Relaxed structures: Fm-3m PbSe(111) on P-3c1 Mg4Nb2O9(0001)

4 cells of PbSe(111) on 3 of Mg4Nb2O9(0001), with [1-10] along [1-100]; the film is strained by +2.4% and +2.4% in the plane and −3.0% along its normal. The learned potential PET-MAD placed the film on the substrate, for up to three pairs of terminations. DFT then relaxed up to 6 Å on each side of the interface, with the rest of the substrate held and the rest of the film rigid, and the same atoms of each slab alone.

The strained slab of Fm-3m PbSe(111) alone (28 Pb and 28 Se atoms), relaxed in r2SCAN+rVV10:
56
Lattice="0 8.899 0 -7.7067 -4.4495 0 0 0 38.4" pbc="T T F"
Pb -7.193 -1.47 7.465
Pb -7.193 2.98 7.466
Se -5.904 0.754 8.78
Se -5.905 5.204 8.781
Se -1.819 2.971 8.891
Se -1.818 7.42 8.892
Pb -0.717 0.754 10.53
Pb -0.717 5.203 10.53
Pb -4.536 -1.467 10.656
Pb -4.536 2.982 10.656
Se -6.978 -1.478 12.338
Se -3.283 0.753 12.288
Se -6.978 2.972 12.337
Se -3.282 5.203 12.288
Pb -5.786 0.75 14.044
Pb -1.933 2.975 14.044
Pb -5.786 5.2 14.044
Pb -1.933 7.424 14.044
Se -4.501 -1.475 15.765
Se -0.648 0.75 15.765
Se -4.501 2.975 15.765
Se -0.648 5.2 15.765
Pb -7.07 -1.475 17.485
Pb -3.217 0.75 17.485
Pb -7.07 2.975 17.485
Pb -3.217 5.199 17.485
Se -5.786 0.75 19.206
Se -1.933 2.975 19.206
Se -5.786 5.2 19.206
Se -1.933 7.424 19.206
Pb -4.501 -1.475 20.926
Pb -0.648 0.75 20.926
Pb -4.501 2.975 20.926
Pb -0.648 5.2 20.926
Se -7.07 -1.475 22.646
Se -3.217 0.75 22.646
Se -7.07 2.975 22.646
Se -3.217 5.199 22.646
Pb -5.786 0.75 24.367
Pb -1.933 2.975 24.367
Pb -5.786 5.2 24.367
Pb -1.933 7.424 24.367
Se -4.418 -1.476 26.125
Se -0.739 0.749 26.059
Se -4.418 2.973 26.125
Se -0.739 5.199 26.059
Pb -3.191 0.75 27.767
Pb -3.191 5.199 27.767
Pb -7.012 -1.476 27.873
Pb -7.012 2.973 27.873
Se -5.914 0.75 29.506
Se -5.914 5.199 29.506
Se -1.766 2.973 29.629
Se -1.766 7.423 29.629
Pb -0.514 0.75 30.986
Pb -0.514 5.199 30.986
